Relaxed structures from a DFT study of an adlayer of CHC on Mo/N-terminated β-Mo2N(001)

They can include metastable forms and reference structures, such as a clean host or a free molecule. Learned potentials proposed many of the starting structures, and made any amorphous part.

A slab (C8H4Mo72N36), relaxed in rev-vdW-DF2 with the first 72 atoms held:
120
Lattice="12.0037 0 0 -3.0009 9.0027 0 0 0 27.5" pbc="T T F"
Mo 1.511 1.5 6
Mo 7.512 1.5 6
Mo -1.49 4.501 6
Mo 4.511 4.501 6
Mo 1.51 7.502 6
Mo 7.512 7.502 6
N 0.01 0 6.094
N 6.012 0 6.094
N 3.011 3.001 6.094
N 9.013 3.001 6.094
N 0.01 6.002 6.094
N 6.012 6.002 6.094
Mo 4.511 1.5 6.189
Mo 10.513 1.5 6.189
Mo 1.511 4.501 6.189
Mo 7.512 4.501 6.189
Mo -1.49 7.502 6.189
Mo 4.511 7.502 6.189
Mo 3.011 0 7.997
Mo 9.013 0 7.997
Mo 0.01 3.001 7.997
Mo 6.012 3.001 7.997
Mo 3.011 6.002 7.997
Mo 9.013 6.002 7.997
N 1.511 1.5 8.091
N 7.512 1.5 8.091
N -1.49 4.501 8.091
N 4.511 4.501 8.091
N 1.51 7.502 8.091
N 7.512 7.502 8.091
Mo 0.01 0 8.185
Mo 6.012 0 8.185
Mo 3.011 3.001 8.185
Mo 9.013 3.001 8.185
Mo 0.01 6.002 8.185
Mo 6.012 6.002 8.185
Mo 4.511 1.5 9.993
Mo 10.513 1.5 9.993
Mo 1.511 4.501 9.993
Mo 7.512 4.501 9.993
Mo -1.49 7.502 9.993
Mo 4.511 7.502 9.993
N 3.011 0 10.088
N 9.013 0 10.088
N 0.01 3.001 10.088
N 6.012 3.001 10.088
N 3.011 6.002 10.088
N 9.013 6.002 10.088
Mo 1.511 1.5 10.182
Mo 7.512 1.5 10.182
Mo -1.49 4.501 10.182
Mo 4.511 4.501 10.182
Mo 1.51 7.502 10.182
Mo 7.512 7.502 10.182
Mo 0.01 0 11.99
Mo 6.012 0 11.99
Mo 3.011 3.001 11.99
Mo 9.013 3.001 11.99
Mo 0.01 6.002 11.99
Mo 6.012 6.002 11.99
N 4.511 1.5 12.084
N 10.513 1.5 12.084
N 1.511 4.501 12.084
N 7.512 4.501 12.084
N -1.49 7.502 12.084
N 4.511 7.502 12.084
Mo 3.011 0 12.178
Mo 9.013 0 12.178
Mo 0.01 3.001 12.178
Mo 6.012 3.001 12.178
Mo 3.011 6.002 12.178
Mo 9.013 6.002 12.178
N 5.992 6.001 14.031
N 8.988 8.983 14.026
N 5.995 0.011 14.055
Mo 7.467 1.541 14.144
N 3.002 2.995 14.054
N 8.999 3.002 14.076
N 0.026 5.978 14.054
Mo 7.521 7.504 14.067
Mo 1.474 1.475 14.187
Mo 4.501 1.472 14.198
Mo 10.591 1.551 14.214
Mo 1.461 4.433 14.228
Mo 7.421 4.471 14.219
Mo 10.514 4.461 14.165
Mo 4.509 4.554 14.21
Mo 4.446 7.42 14.175
Mo -1.485 7.523 14.189
Mo 1.49 7.497 14.172
Mo 3.167 2.97 16.03
Mo 6.098 3.033 16.133
Mo 0.124 3.133 16.069
Mo -0.118 6.057 16.078
Mo 3.058 6.062 16.099
Mo 9.175 6.118 16.112
Mo 3.072 8.796 16.076
Mo -0.07 8.96 16.096
Mo 8.841 2.851 16.194
Mo 5.889 6.191 16.186
N 7.615 7.555 16.151
Mo 5.955 8.889 16.245
Mo -2.687 8.968 16.222
N 7.322 1.371 16.25
N 1.629 1.66 16.311
N 10.509 4.423 16.274
N 1.461 7.451 16.3
C 10.611 1.493 16.381
N 4.516 4.513 16.405
C 7.582 4.675 16.466
C -1.5 7.356 17.227
C 4.359 7.48 17.201
C 9.846 1.369 17.552
C 7.463 3.794 17.582
C 5.5 7.385 17.94
C -1.52 8.501 17.955
H 10.158 1.452 18.595
H 7.507 4.072 18.638
H 5.776 7.546 18.982
H -1.2 8.802 18.952

A slab (C12H6Mo72N36), relaxed in rev-vdW-DF2 with the first 72 atoms held:
126
Lattice="12.0037 0 0 -3.0009 9.0027 0 0 0 27.5" pbc="T T F"
Mo 1.511 1.5 6
Mo 7.512 1.5 6
Mo -1.49 4.501 6
Mo 4.511 4.501 6
Mo 1.51 7.502 6
Mo 7.512 7.502 6
N 0.01 0 6.094
N 6.012 0 6.094
N 3.011 3.001 6.094
N 9.013 3.001 6.094
N 0.01 6.002 6.094
N 6.012 6.002 6.094
Mo 4.511 1.5 6.189
Mo 10.513 1.5 6.189
Mo 1.511 4.501 6.189
Mo 7.512 4.501 6.189
Mo -1.49 7.502 6.189
Mo 4.511 7.502 6.189
Mo 3.011 0 7.997
Mo 9.013 0 7.997
Mo 0.01 3.001 7.997
Mo 6.012 3.001 7.997
Mo 3.011 6.002 7.997
Mo 9.013 6.002 7.997
N 1.511 1.5 8.091
N 7.512 1.5 8.091
N -1.49 4.501 8.091
N 4.511 4.501 8.091
N 1.51 7.502 8.091
N 7.512 7.502 8.091
Mo 0.01 0 8.185
Mo 6.012 0 8.185
Mo 3.011 3.001 8.185
Mo 9.013 3.001 8.185
Mo 0.01 6.002 8.185
Mo 6.012 6.002 8.185
Mo 4.511 1.5 9.993
Mo 10.513 1.5 9.993
Mo 1.511 4.501 9.993
Mo 7.512 4.501 9.993
Mo -1.49 7.502 9.993
Mo 4.511 7.502 9.993
N 3.011 0 10.088
N 9.013 0 10.088
N 0.01 3.001 10.088
N 6.012 3.001 10.088
N 3.011 6.002 10.088
N 9.013 6.002 10.088
Mo 1.511 1.5 10.182
Mo 7.512 1.5 10.182
Mo -1.49 4.501 10.182
Mo 4.511 4.501 10.182
Mo 1.51 7.502 10.182
Mo 7.512 7.502 10.182
Mo 0.01 0 11.99
Mo 6.012 0 11.99
Mo 3.011 3.001 11.99
Mo 9.013 3.001 11.99
Mo 0.01 6.002 11.99
Mo 6.012 6.002 11.99
N 4.511 1.5 12.084
N 10.513 1.5 12.084
N 1.511 4.501 12.084
N 7.512 4.501 12.084
N -1.49 7.502 12.084
N 4.511 7.502 12.084
Mo 3.011 0 12.178
Mo 9.013 0 12.178
Mo 0.01 3.001 12.178
Mo 6.012 3.001 12.178
Mo 3.011 6.002 12.178
Mo 9.013 6.002 12.178
Mo 1.537 1.532 13.997
N 6.022 6.013 14.039
N 0.02 0.004 14.097
N 6.023 0.024 14.062
Mo 7.506 1.527 14.077
N 3.029 2.999 14.083
N 9.005 3.025 14.061
N 0.049 5.997 14.063
Mo 4.526 1.472 14.196
Mo 10.588 1.518 14.18
Mo 1.553 4.53 14.225
Mo 4.5 4.532 14.204
Mo 10.484 4.495 14.169
Mo 7.525 4.572 14.205
Mo -1.497 7.513 14.174
Mo 1.548 7.481 14.193
Mo 4.566 7.532 14.164
Mo 7.531 7.519 14.243
N 1.593 1.593 16.038
Mo -0.088 2.8 16.096
Mo 9.063 2.854 16.108
Mo -0.203 6.072 16.105
Mo 9.146 6.082 16.113
Mo 3.023 8.749 16.098
Mo -0.194 8.898 16.105
Mo 8.924 0.003 16.222
N 7.416 1.432 16.165
Mo 5.936 3.01 16.201
Mo 3.276 3.162 16.171
Mo 3.071 6.059 16.211
Mo 5.92 6.369 16.232
N 10.502 4.428 16.323
N 4.721 4.711 16.305
N 1.408 7.425 16.347
Mo -2.983 8.99 16.265
C 4.456 1.312 16.405
C 1.441 4.476 16.358
C 7.566 4.554 16.357
N 7.619 7.51 16.373
C 10.326 1.474 17.106
C -1.51 7.358 17.179
C 4.375 7.599 17.214
C 7.473 3.811 17.53
C 2.177 4.572 17.548
C 4.613 2.092 17.573
C 11.494 1.498 17.811
C -1.442 8.547 17.85
C 5.505 7.663 17.976
H 4.497 1.791 18.616
H 7.605 4.119 18.57
H 1.821 4.475 18.577
H -0.264 1.489 18.872
H -1.478 8.817 18.905
H 5.738 7.741 19.038

A slab (C12H6Mo72N36), relaxed in rev-vdW-DF2 with the first 72 atoms held:
126
Lattice="12.0037 0 0 -3.0009 9.0027 0 0 0 27.5" pbc="T T F"
Mo 1.511 1.5 6
Mo 7.512 1.5 6
Mo -1.49 4.501 6
Mo 4.511 4.501 6
Mo 1.51 7.502 6
Mo 7.512 7.502 6
N 0.01 0 6.094
N 6.012 0 6.094
N 3.011 3.001 6.094
N 9.013 3.001 6.094
N 0.01 6.002 6.094
N 6.012 6.002 6.094
Mo 4.511 1.5 6.189
Mo 10.513 1.5 6.189
Mo 1.511 4.501 6.189
Mo 7.512 4.501 6.189
Mo -1.49 7.502 6.189
Mo 4.511 7.502 6.189
Mo 3.011 0 7.997
Mo 9.013 0 7.997
Mo 0.01 3.001 7.997
Mo 6.012 3.001 7.997
Mo 3.011 6.002 7.997
Mo 9.013 6.002 7.997
N 1.511 1.5 8.091
N 7.512 1.5 8.091
N -1.49 4.501 8.091
N 4.511 4.501 8.091
N 1.51 7.502 8.091
N 7.512 7.502 8.091
Mo 0.01 0 8.185
Mo 6.012 0 8.185
Mo 3.011 3.001 8.185
Mo 9.013 3.001 8.185
Mo 0.01 6.002 8.185
Mo 6.012 6.002 8.185
Mo 4.511 1.5 9.993
Mo 10.513 1.5 9.993
Mo 1.511 4.501 9.993
Mo 7.512 4.501 9.993
Mo -1.49 7.502 9.993
Mo 4.511 7.502 9.993
N 3.011 0 10.088
N 9.013 0 10.088
N 0.01 3.001 10.088
N 6.012 3.001 10.088
N 3.011 6.002 10.088
N 9.013 6.002 10.088
Mo 1.511 1.5 10.182
Mo 7.512 1.5 10.182
Mo -1.49 4.501 10.182
Mo 4.511 4.501 10.182
Mo 1.51 7.502 10.182
Mo 7.512 7.502 10.182
Mo 0.01 0 11.99
Mo 6.012 0 11.99
Mo 3.011 3.001 11.99
Mo 9.013 3.001 11.99
Mo 0.01 6.002 11.99
Mo 6.012 6.002 11.99
N 4.511 1.5 12.084
N 10.513 1.5 12.084
N 1.511 4.501 12.084
N 7.512 4.501 12.084
N -1.49 7.502 12.084
N 4.511 7.502 12.084
Mo 3.011 0 12.178
Mo 9.013 0 12.178
Mo 0.01 3.001 12.178
Mo 6.012 3.001 12.178
Mo 3.011 6.002 12.178
Mo 9.013 6.002 12.178
N 6.018 0.005 14.015
Mo 7.508 1.474 14.018
Mo 1.522 1.524 14.051
N 3.035 2.992 14.085
N 9.016 2.995 14.078
N 0.049 5.979 14.072
N 6.038 6.008 14.086
N -2.971 8.995 14.061
Mo 4.499 1.436 14.217
Mo 10.559 1.518 14.168
Mo -1.478 4.435 14.22
Mo 1.52 4.491 14.222
Mo 4.514 4.499 14.193
Mo 7.542 4.539 14.194
Mo -1.477 7.492 14.166
Mo 1.563 7.484 14.185
Mo 4.504 7.512 14.163
Mo 7.605 7.49 14.239
Mo 9.012 0.115 16.147
N 7.407 1.434 16.063
N 1.539 1.605 16.093
Mo -0.101 2.843 16.099
Mo -0.223 6.102 16.114
Mo 9.112 6.088 16.139
Mo 5.944 6.309 16.115
Mo -0.217 8.887 16.131
Mo 11.969 0.027 16.195
Mo 9.075 2.918 16.208
Mo 5.94 2.99 16.192
Mo 3.284 3.148 16.177
Mo 3.077 8.722 16.199
C 1.457 4.492 16.348
N 4.704 4.694 16.321
Mo 3.104 6.116 16.283
N 1.371 7.453 16.305
C 4.437 1.297 16.398
N -1.487 4.459 16.387
C 7.542 4.566 16.382
N 7.575 7.516 16.421
C 10.628 1.434 17.15
C -1.59 7.389 17.182
C 4.694 7.587 17.189
C 7.46 3.79 17.544
C 2.157 4.566 17.549
C 4.604 2.076 17.567
C 9.459 1.407 17.848
C -1.655 8.583 17.843
C 3.567 7.621 17.965
H 4.516 1.771 18.611
H 7.551 4.097 18.588
H 1.803 4.459 18.578
H 9.167 1.494 18.894
H -1.552 8.898 18.881
H 3.33 7.409 19.008

A slab (C12H6Mo72N36), relaxed in rev-vdW-DF2 with the first 72 atoms held:
126
Lattice="12.0037 0 0 -3.0009 9.0027 0 0 0 27.5" pbc="T T F"
Mo 1.511 1.5 6
Mo 7.512 1.5 6
Mo -1.49 4.501 6
Mo 4.511 4.501 6
Mo 1.51 7.502 6
Mo 7.512 7.502 6
N 0.01 0 6.094
N 6.012 0 6.094
N 3.011 3.001 6.094
N 9.013 3.001 6.094
N 0.01 6.002 6.094
N 6.012 6.002 6.094
Mo 4.511 1.5 6.189
Mo 10.513 1.5 6.189
Mo 1.511 4.501 6.189
Mo 7.512 4.501 6.189
Mo -1.49 7.502 6.189
Mo 4.511 7.502 6.189
Mo 3.011 0 7.997
Mo 9.013 0 7.997
Mo 0.01 3.001 7.997
Mo 6.012 3.001 7.997
Mo 3.011 6.002 7.997
Mo 9.013 6.002 7.997
N 1.511 1.5 8.091
N 7.512 1.5 8.091
N -1.49 4.501 8.091
N 4.511 4.501 8.091
N 1.51 7.502 8.091
N 7.512 7.502 8.091
Mo 0.01 0 8.185
Mo 6.012 0 8.185
Mo 3.011 3.001 8.185
Mo 9.013 3.001 8.185
Mo 0.01 6.002 8.185
Mo 6.012 6.002 8.185
Mo 4.511 1.5 9.993
Mo 10.513 1.5 9.993
Mo 1.511 4.501 9.993
Mo 7.512 4.501 9.993
Mo -1.49 7.502 9.993
Mo 4.511 7.502 9.993
N 3.011 0 10.088
N 9.013 0 10.088
N 0.01 3.001 10.088
N 6.012 3.001 10.088
N 3.011 6.002 10.088
N 9.013 6.002 10.088
Mo 1.511 1.5 10.182
Mo 7.512 1.5 10.182
Mo -1.49 4.501 10.182
Mo 4.511 4.501 10.182
Mo 1.51 7.502 10.182
Mo 7.512 7.502 10.182
Mo 0.01 0 11.99
Mo 6.012 0 11.99
Mo 3.011 3.001 11.99
Mo 9.013 3.001 11.99
Mo 0.01 6.002 11.99
Mo 6.012 6.002 11.99
N 4.511 1.5 12.084
N 10.513 1.5 12.084
N 1.511 4.501 12.084
N 7.512 4.501 12.084
N -1.49 7.502 12.084
N 4.511 7.502 12.084
Mo 3.011 0 12.178
Mo 9.013 0 12.178
Mo 0.01 3.001 12.178
Mo 6.012 3.001 12.178
Mo 3.011 6.002 12.178
Mo 9.013 6.002 12.178
N 6.043 0.017 14.028
N -2.99 8.995 14.026
Mo 1.518 1.515 14.104
Mo 7.528 1.487 14.083
N 3.031 2.976 14.088
N 9.037 2.987 14.084
N 0.058 5.997 14.066
N 6.025 5.976 14.061
Mo 4.528 1.446 14.229
Mo 10.591 1.536 14.228
Mo 1.562 4.529 14.206
Mo 4.51 4.476 14.197
Mo 7.533 4.53 14.173
Mo 10.492 4.495 14.18
Mo -1.5 7.51 14.178
Mo 1.578 7.499 14.188
Mo 4.535 7.536 14.172
Mo 7.566 7.502 14.18
Mo 9.127 6.114 16.133
Mo -0.16 6.159 16.092
Mo 5.948 6.25 16.095
Mo 5.92 8.879 16.123
N 7.505 1.435 16.167
N 1.514 1.614 16.164
Mo -0.147 2.962 16.162
Mo 5.95 2.98 16.22
Mo 3.276 3.114 16.192
Mo 9.165 3.052 16.199
Mo 3.098 8.718 16.225
Mo -2.791 8.859 16.198
Mo -0.16 8.898 16.158
C 1.498 4.525 16.325
N -1.451 4.605 16.334
C 7.537 4.575 16.321
N 4.698 4.659 16.33
Mo 3.112 6.091 16.276
N 1.428 7.462 16.32
C 4.486 1.307 16.431
C 10.477 1.275 16.443
N 7.584 7.515 16.353
C -1.491 7.397 17.218
C 4.698 7.549 17.258
C 7.555 3.883 17.537
C 4.64 2.093 17.603
C 10.55 2.112 17.591
C 2.16 4.516 17.55
C 3.544 7.582 17.986
C -1.538 8.553 17.951
H 4.52 1.787 18.643
H 10.521 1.799 18.638
H 7.571 4.27 18.558
H 1.776 4.448 18.57
H 3.265 7.362 19.016
H -1.405 8.82 19

A slab (C12H6Mo72N36), relaxed in rev-vdW-DF2 with the first 72 atoms held:
126
Lattice="12.0037 0 0 -3.0009 9.0027 0 0 0 27.5" pbc="T T F"
Mo 1.511 1.5 6
Mo 7.512 1.5 6
Mo -1.49 4.501 6
Mo 4.511 4.501 6
Mo 1.51 7.502 6
Mo 7.512 7.502 6
N 0.01 0 6.094
N 6.012 0 6.094
N 3.011 3.001 6.094
N 9.013 3.001 6.094
N 0.01 6.002 6.094
N 6.012 6.002 6.094
Mo 4.511 1.5 6.189
Mo 10.513 1.5 6.189
Mo 1.511 4.501 6.189
Mo 7.512 4.501 6.189
Mo -1.49 7.502 6.189
Mo 4.511 7.502 6.189
Mo 3.011 0 7.997
Mo 9.013 0 7.997
Mo 0.01 3.001 7.997
Mo 6.012 3.001 7.997
Mo 3.011 6.002 7.997
Mo 9.013 6.002 7.997
N 1.511 1.5 8.091
N 7.512 1.5 8.091
N -1.49 4.501 8.091
N 4.511 4.501 8.091
N 1.51 7.502 8.091
N 7.512 7.502 8.091
Mo 0.01 0 8.185
Mo 6.012 0 8.185
Mo 3.011 3.001 8.185
Mo 9.013 3.001 8.185
Mo 0.01 6.002 8.185
Mo 6.012 6.002 8.185
Mo 4.511 1.5 9.993
Mo 10.513 1.5 9.993
Mo 1.511 4.501 9.993
Mo 7.512 4.501 9.993
Mo -1.49 7.502 9.993
Mo 4.511 7.502 9.993
N 3.011 0 10.088
N 9.013 0 10.088
N 0.01 3.001 10.088
N 6.012 3.001 10.088
N 3.011 6.002 10.088
N 9.013 6.002 10.088
Mo 1.511 1.5 10.182
Mo 7.512 1.5 10.182
Mo -1.49 4.501 10.182
Mo 4.511 4.501 10.182
Mo 1.51 7.502 10.182
Mo 7.512 7.502 10.182
Mo 0.01 0 11.99
Mo 6.012 0 11.99
Mo 3.011 3.001 11.99
Mo 9.013 3.001 11.99
Mo 0.01 6.002 11.99
Mo 6.012 6.002 11.99
N 4.511 1.5 12.084
N 10.513 1.5 12.084
N 1.511 4.501 12.084
N 7.512 4.501 12.084
N -1.49 7.502 12.084
N 4.511 7.502 12.084
Mo 3.011 0 12.178
Mo 9.013 0 12.178
Mo 0.01 3.001 12.178
Mo 6.012 3.001 12.178
Mo 3.011 6.002 12.178
Mo 9.013 6.002 12.178
Mo 4.519 4.526 14.027
N 6.023 5.988 14.015
N 11.983 0.023 14.054
N 3.024 2.991 14.073
N 9.01 2.994 14.085
N -0.008 6.01 14.053
Mo -1.513 7.523 14.15
N 3.004 8.993 14.074
Mo 4.475 1.427 14.215
Mo 1.508 1.533 14.217
Mo 7.524 1.49 14.177
Mo 10.517 1.508 14.238
Mo 1.49 4.459 14.158
Mo 7.519 4.536 14.203
Mo 10.504 4.481 14.151
Mo 1.458 7.509 14.197
Mo 4.528 7.478 14.162
Mo 7.507 7.502 14.202
Mo 0.122 3.148 16.124
N 4.633 4.574 16.069
Mo 0.089 5.876 16.081
Mo 3.02 5.896 16.142
Mo 9.239 6.143 16.148
Mo 3.086 8.703 16.107
Mo 8.753 2.882 16.185
Mo 6.102 3.019 16.189
Mo 2.966 3.1 16.203
N 10.489 4.431 16.238
Mo 5.958 6.287 16.198
Mo -2.703 8.903 16.184
Mo -0.107 8.858 16.184
N 7.34 1.318 16.296
N 1.538 1.579 16.347
N 7.658 7.577 16.303
Mo 5.934 8.891 16.268
C 4.491 1.43 16.377
C 10.563 1.509 16.37
C 7.604 4.72 16.398
N 1.436 7.453 16.354
C 1.428 4.543 17.135
C 4.33 7.422 17.193
C -1.619 7.328 17.35
C 4.56 2.2 17.536
C 9.845 1.439 17.559
C 7.412 3.934 17.567
C 2.588 4.617 17.848
C 5.459 7.369 17.962
C -1.23 8.43 18.011
H 10.188 1.535 18.592
H 4.483 1.901 18.583
H 7.509 4.238 18.61
H 2.874 4.525 18.894
H 5.713 7.622 18.992
H -1.254 8.755 19.052

A slab (C14H7Mo72N36), relaxed in rev-vdW-DF2 with the first 72 atoms held:
129
Lattice="12.0037 0 0 -3.0009 9.0027 0 0 0 27.5" pbc="T T F"
Mo 1.511 1.5 6
Mo 7.512 1.5 6
Mo -1.49 4.501 6
Mo 4.511 4.501 6
Mo 1.51 7.502 6
Mo 7.512 7.502 6
N 0.01 0 6.094
N 6.012 0 6.094
N 3.011 3.001 6.094
N 9.013 3.001 6.094
N 0.01 6.002 6.094
N 6.012 6.002 6.094
Mo 4.511 1.5 6.189
Mo 10.513 1.5 6.189
Mo 1.511 4.501 6.189
Mo 7.512 4.501 6.189
Mo -1.49 7.502 6.189
Mo 4.511 7.502 6.189
Mo 3.011 0 7.997
Mo 9.013 0 7.997
Mo 0.01 3.001 7.997
Mo 6.012 3.001 7.997
Mo 3.011 6.002 7.997
Mo 9.013 6.002 7.997
N 1.511 1.5 8.091
N 7.512 1.5 8.091
N -1.49 4.501 8.091
N 4.511 4.501 8.091
N 1.51 7.502 8.091
N 7.512 7.502 8.091
Mo 0.01 0 8.185
Mo 6.012 0 8.185
Mo 3.011 3.001 8.185
Mo 9.013 3.001 8.185
Mo 0.01 6.002 8.185
Mo 6.012 6.002 8.185
Mo 4.511 1.5 9.993
Mo 10.513 1.5 9.993
Mo 1.511 4.501 9.993
Mo 7.512 4.501 9.993
Mo -1.49 7.502 9.993
Mo 4.511 7.502 9.993
N 3.011 0 10.088
N 9.013 0 10.088
N 0.01 3.001 10.088
N 6.012 3.001 10.088
N 3.011 6.002 10.088
N 9.013 6.002 10.088
Mo 1.511 1.5 10.182
Mo 7.512 1.5 10.182
Mo -1.49 4.501 10.182
Mo 4.511 4.501 10.182
Mo 1.51 7.502 10.182
Mo 7.512 7.502 10.182
Mo 0.01 0 11.99
Mo 6.012 0 11.99
Mo 3.011 3.001 11.99
Mo 9.013 3.001 11.99
Mo 0.01 6.002 11.99
Mo 6.012 6.002 11.99
N 4.511 1.5 12.084
N 10.513 1.5 12.084
N 1.511 4.501 12.084
N 7.512 4.501 12.084
N -1.49 7.502 12.084
N 4.511 7.502 12.084
Mo 3.011 0 12.178
Mo 9.013 0 12.178
Mo 0.01 3.001 12.178
Mo 6.012 3.001 12.178
Mo 3.011 6.002 12.178
Mo 9.013 6.002 12.178
N 6.013 0.014 14.047
Mo 7.495 1.502 13.985
N 6.025 5.994 14.023
N 8.996 8.999 14.018
Mo 1.507 1.503 14.067
N 3.015 2.983 14.085
N 9.011 2.989 14.106
N 0.043 5.985 14.089
Mo 4.529 7.481 14.138
Mo 4.48 1.434 14.198
Mo 1.522 4.489 14.239
Mo 4.514 4.519 14.164
Mo 7.535 4.538 14.2
Mo 10.503 4.483 14.213
Mo -1.522 7.472 14.177
Mo 1.522 7.501 14.199
Mo 7.537 7.504 14.19
Mo 10.48 1.454 14.274
N 7.394 1.463 16.03
N 1.59 1.614 16.118
Mo -0.167 6.104 16.135
Mo 9.119 6.12 16.125
Mo 3.034 8.769 16.078
Mo -0.147 8.898 16.12
Mo 8.881 0.003 16.174
Mo -0.01 2.96 16.158
Mo 5.957 3.012 16.167
Mo 9.106 3.039 16.186
Mo 3.294 3.183 16.157
Mo 3.097 6.074 16.154
Mo 5.932 6.374 16.214
Mo -2.77 8.938 16.193
N 4.737 4.716 16.251
N 7.631 7.586 16.311
C 4.465 1.334 16.428
N -1.498 4.543 16.379
C 7.532 4.618 16.375
N 1.433 7.443 16.357
C 1.507 4.519 16.452
C 10.573 1.424 16.557
C -1.468 7.406 17.198
C 4.344 7.557 17.228
C 7.477 3.817 17.527
C 9.659 1.311 17.605
C 4.643 2.143 17.572
C 2.317 4.733 17.573
C -1.545 8.558 17.93
C 5.48 7.465 17.968
C 0.051 2.96 18.252
H 4.529 1.871 18.623
H 7.519 4.117 18.576
H 2.046 4.559 18.617
H 9.86 1.432 18.67
H 5.798 7.8 18.956
H -1.385 8.851 18.968
C 0.061 2.976 19.478
H 0.077 2.989 20.55

A slab (C14H7Mo72N36), relaxed in rev-vdW-DF2 with the first 72 atoms held:
129
Lattice="12.0037 0 0 -3.0009 9.0027 0 0 0 27.5" pbc="T T F"
Mo 1.511 1.5 6
Mo 7.512 1.5 6
Mo -1.49 4.501 6
Mo 4.511 4.501 6
Mo 1.51 7.502 6
Mo 7.512 7.502 6
N 0.01 0 6.094
N 6.012 0 6.094
N 3.011 3.001 6.094
N 9.013 3.001 6.094
N 0.01 6.002 6.094
N 6.012 6.002 6.094
Mo 4.511 1.5 6.189
Mo 10.513 1.5 6.189
Mo 1.511 4.501 6.189
Mo 7.512 4.501 6.189
Mo -1.49 7.502 6.189
Mo 4.511 7.502 6.189
Mo 3.011 0 7.997
Mo 9.013 0 7.997
Mo 0.01 3.001 7.997
Mo 6.012 3.001 7.997
Mo 3.011 6.002 7.997
Mo 9.013 6.002 7.997
N 1.511 1.5 8.091
N 7.512 1.5 8.091
N -1.49 4.501 8.091
N 4.511 4.501 8.091
N 1.51 7.502 8.091
N 7.512 7.502 8.091
Mo 0.01 0 8.185
Mo 6.012 0 8.185
Mo 3.011 3.001 8.185
Mo 9.013 3.001 8.185
Mo 0.01 6.002 8.185
Mo 6.012 6.002 8.185
Mo 4.511 1.5 9.993
Mo 10.513 1.5 9.993
Mo 1.511 4.501 9.993
Mo 7.512 4.501 9.993
Mo -1.49 7.502 9.993
Mo 4.511 7.502 9.993
N 3.011 0 10.088
N 9.013 0 10.088
N 0.01 3.001 10.088
N 6.012 3.001 10.088
N 3.011 6.002 10.088
N 9.013 6.002 10.088
Mo 1.511 1.5 10.182
Mo 7.512 1.5 10.182
Mo -1.49 4.501 10.182
Mo 4.511 4.501 10.182
Mo 1.51 7.502 10.182
Mo 7.512 7.502 10.182
Mo 0.01 0 11.99
Mo 6.012 0 11.99
Mo 3.011 3.001 11.99
Mo 9.013 3.001 11.99
Mo 0.01 6.002 11.99
Mo 6.012 6.002 11.99
N 4.511 1.5 12.084
N 10.513 1.5 12.084
N 1.511 4.501 12.084
N 7.512 4.501 12.084
N -1.49 7.502 12.084
N 4.511 7.502 12.084
Mo 3.011 0 12.178
Mo 9.013 0 12.178
Mo 0.01 3.001 12.178
Mo 6.012 3.001 12.178
Mo 3.011 6.002 12.178
Mo 9.013 6.002 12.178
Mo 1.544 1.534 13.991
N 0.028 6.004 14.046
N 6.015 6.011 14.033
N 0.019 0.013 14.117
N 6.023 0.017 14.081
N 3.026 3.01 14.069
N 9.01 3.036 14.065
Mo -1.496 4.537 14.079
Mo 4.548 1.468 14.18
Mo 7.527 1.528 14.186
Mo 10.576 1.534 14.153
Mo 1.565 4.543 14.221
Mo 4.512 4.521 14.181
Mo 7.518 4.556 14.2
Mo -1.453 7.539 14.205
Mo 1.494 7.466 14.203
Mo 4.563 7.54 14.164
Mo 7.523 7.514 14.223
N 1.573 1.615 16.03
Mo -0.121 2.831 16.058
Mo 8.937 2.779 16.115
Mo 9.111 6.054 16.064
Mo 3.038 8.722 16.115
Mo -0.201 8.948 16.13
Mo 5.939 2.996 16.22
Mo 3.282 3.127 16.161
N 10.445 4.416 16.172
Mo 3.067 6.037 16.195
Mo -0.189 6.053 16.241
Mo 5.901 6.344 16.211
Mo 5.928 8.986 16.249
Mo 11.916 0.049 16.251
N 7.366 1.367 16.299
N 4.713 4.689 16.28
N 1.41 7.437 16.334
N 7.586 7.509 16.347
C 4.475 1.296 16.385
C 1.47 4.47 16.367
C 7.545 4.561 16.361
C -1.588 7.423 17.017
C 10.294 1.522 17.125
C 4.381 7.569 17.221
C 7.444 3.832 17.547
C 2.261 4.459 17.53
C 4.576 2.06 17.572
C -0.529 1.641 17.793
C -1.664 8.543 17.79
C 5.5 7.622 17.991
C -0.208 5.832 18.334
H 4.483 1.736 18.61
H 7.599 4.153 18.58
H 1.919 4.434 18.564
H -0.218 1.569 18.834
H -1.522 8.732 18.854
H 5.736 7.683 19.052
C -0.278 5.708 19.551
H -0.316 5.586 20.615
